Relaxed structures: P63/mmc MnSb(10-10) on I-42d ZnSiAs2(101)

3 cells of MnSb(10-10) on 2 of ZnSiAs2(101), with [0001] along [010]; the film is strained by −1.0% and −3.0% in the plane and +2.2% along its normal. The learned potential PET-MAD placed the film on the substrate, for up to three pairs of terminations. DFT then relaxed up to 6 Å on each side of the interface, with the rest of the substrate held and the rest of the film rigid, and the same atoms of each slab alone.

The interface (40 As, 24 Mn, 24 Sb, 20 Si and 20 Zn atoms), relaxed in r2SCAN+rVV10:
128
Lattice="5.5918 0 0 0 12.2522 0 0 0 53.76" pbc="T T F"
As 1.811 1.494 7.29
Zn 0.092 0.059 7.806
Zn 0.426 3.081 8.523
As 1.569 5.228 8.693
As 4.024 11.009 8.781
Si 2.779 0.737 9.305
As 1.378 8.838 9.739
Si 0.317 6.821 9.826
As 4.142 2.592 9.983
Si 2.823 4.456 10.551
Si 5.558 10.576 10.57
As 1.399 0.14 11.16
As 4.135 6.328 11.196
Zn 0.024 2.031 11.842
Zn 2.725 8.251 11.775
As 1.479 3.9 12.435
As 4.254 10.025 12.456
Zn 0 5.745 13.067
Zn 2.796 11.871 13.067
As 4.194 1.502 13.752
As 1.398 7.628 13.752
Si 2.796 3.32 14.311
Si 0 9.446 14.311
As 4.123 5.171 14.933
As 1.327 11.297 14.933
Si 0 0.895 15.555
Si 2.796 7.021 15.555
As 1.398 2.713 16.114
As 4.194 8.84 16.114
Zn 0 4.596 16.799
Zn 2.796 10.722 16.799
As 4.264 0.321 17.421
As 1.468 6.447 17.421
Zn 2.796 2.171 18.043
Zn 0 8.297 18.043
As 4.194 4.054 18.727
As 1.398 10.18 18.727
Si 2.796 5.872 19.286
Si 0 11.998 19.286
As 1.327 1.597 19.908
As 4.123 7.723 19.908
Si 0 3.447 20.53
Si 2.796 9.573 20.53
As 1.398 5.266 21.09
As 4.194 11.392 21.09
Zn 2.796 1.022 21.774
Zn 0 7.148 21.774
As 4.264 2.873 22.396
As 1.468 8.999 22.396
Zn 2.796 4.723 23.018
Zn 0 10.849 23.018
As 1.398 0.48 23.703
As 4.194 6.606 23.703
Si 0 2.298 24.262
Si 2.796 8.424 24.262
As 1.327 4.149 24.884
As 4.123 10.275 24.884
Si 0 5.999 25.506
Si 2.796 12.125 25.506
As 4.194 1.691 26.065
As 1.398 7.817 26.065
Zn 2.804 3.579 26.749
Zn 0.017 9.718 26.727
As 4.288 5.397 27.406
As 1.46 11.578 27.37
Zn 2.817 7.247 27.924
Zn 0.011 1.183 28.026
As 4.155 9.16 28.599
As 1.426 3.056 28.694
Si 2.817 11.003 29.215
Si 0.005 4.822 29.322
As 1.349 6.726 29.779
As 4.091 0.619 29.896
Si 5.578 8.587 30.367
Si 2.764 2.47 30.538
As 1.097 10.607 30.817
As 4.374 4.094 31.26
Zn 3.11 6.151 31.381
Zn 4.879 0.047 32.122
As 4.461 7.98 32.289
Sb 1.678 1.841 32.879
Sb 1.836 10.112 33.282
Sb 1.48 5.95 33.408
Mn 0.222 3.826 34.26
Mn 3.186 12.207 34.262
Mn 2.991 3.863 34.361
Mn 3.069 7.977 34.382
Mn 0.246 8.082 34.374
Mn 0.338 12.141 34.425
Sb 4.489 1.902 35.604
Sb 4.432 5.928 35.55
Sb 4.464 10.113 35.588
Sb 1.632 3.948 36.785
Sb 1.645 8.05 36.764
Sb 1.731 12.139 36.753
Mn 0.28 1.9 38.008
Mn 3.072 1.933 37.99
Mn 0.251 5.997 37.98
Mn 3.04 5.996 37.989
Mn 0.275 10.114 37.985
Mn 3.066 10.083 37.992
Sb 4.458 3.963 39.197
Sb 4.458 8.047 39.197
Sb 4.458 12.131 39.197
Sb 1.662 1.921 40.414
Sb 1.662 6.005 40.414
Sb 1.662 10.089 40.414
Mn 0.264 3.963 41.631
Mn 3.06 3.963 41.631
Mn 0.264 8.047 41.631
Mn 3.06 8.047 41.631
Mn 0.264 12.131 41.631
Mn 3.06 12.131 41.631
Sb 4.458 1.921 42.847
Sb 4.458 6.005 42.847
Sb 4.458 10.089 42.847
Sb 1.662 3.963 44.064
Sb 1.662 8.047 44.064
Sb 1.662 12.131 44.064
Mn 0.264 1.921 45.28
Mn 3.06 1.921 45.28
Mn 0.264 6.005 45.28
Mn 3.06 6.005 45.28
Mn 0.264 10.089 45.28
Mn 3.06 10.089 45.28
Sb 4.458 3.963 46.497
Sb 4.458 8.047 46.497
Sb 4.458 12.131 46.497

The strained slab of P63/mmc MnSb(10-10) alone (24 Mn and 24 Sb atoms), relaxed in r2SCAN+rVV10:
48
Lattice="5.5918 0 0 0 12.2522 0 0 0 26.88" pbc="T T F"
Sb 1.629 1.999 6.797
Sb 1.629 6.083 6.797
Sb 1.629 10.168 6.797
Mn 0.276 4.042 8.04
Mn 2.982 4.041 8.04
Mn 0.276 8.126 8.04
Mn 2.982 8.125 8.04
Mn 0.276 12.21 8.04
Mn 2.982 12.21 8.04
Sb 4.425 1.999 9.168
Sb 4.425 6.083 9.168
Sb 4.425 10.168 9.168
Sb 1.629 4.041 10.472
Sb 1.629 8.126 10.472
Sb 1.629 12.21 10.472
Mn 0.224 1.999 11.622
Mn 3.034 1.999 11.622
Mn 0.224 6.083 11.622
Mn 3.034 6.083 11.622
Mn 0.224 10.168 11.622
Mn 3.034 10.168 11.622
Sb 4.425 4.041 12.832
Sb 4.425 8.126 12.832
Sb 4.425 12.21 12.832
Sb 1.629 1.999 14.048
Sb 1.629 6.083 14.048
Sb 1.629 10.168 14.048
Mn 0.231 4.041 15.265
Mn 3.027 4.041 15.265
Mn 0.231 8.126 15.265
Mn 3.027 8.126 15.265
Mn 0.231 12.21 15.265
Mn 3.027 12.21 15.265
Sb 4.425 1.999 16.482
Sb 4.425 6.083 16.482
Sb 4.425 10.168 16.482
Sb 1.629 4.041 17.698
Sb 1.629 8.126 17.698
Sb 1.629 12.21 17.698
Mn 0.231 1.999 18.915
Mn 3.027 1.999 18.915
Mn 0.231 6.083 18.915
Mn 3.027 6.083 18.915
Mn 0.231 10.168 18.915
Mn 3.027 10.168 18.915
Sb 4.425 4.041 20.131
Sb 4.425 8.126 20.131
Sb 4.425 12.21 20.131
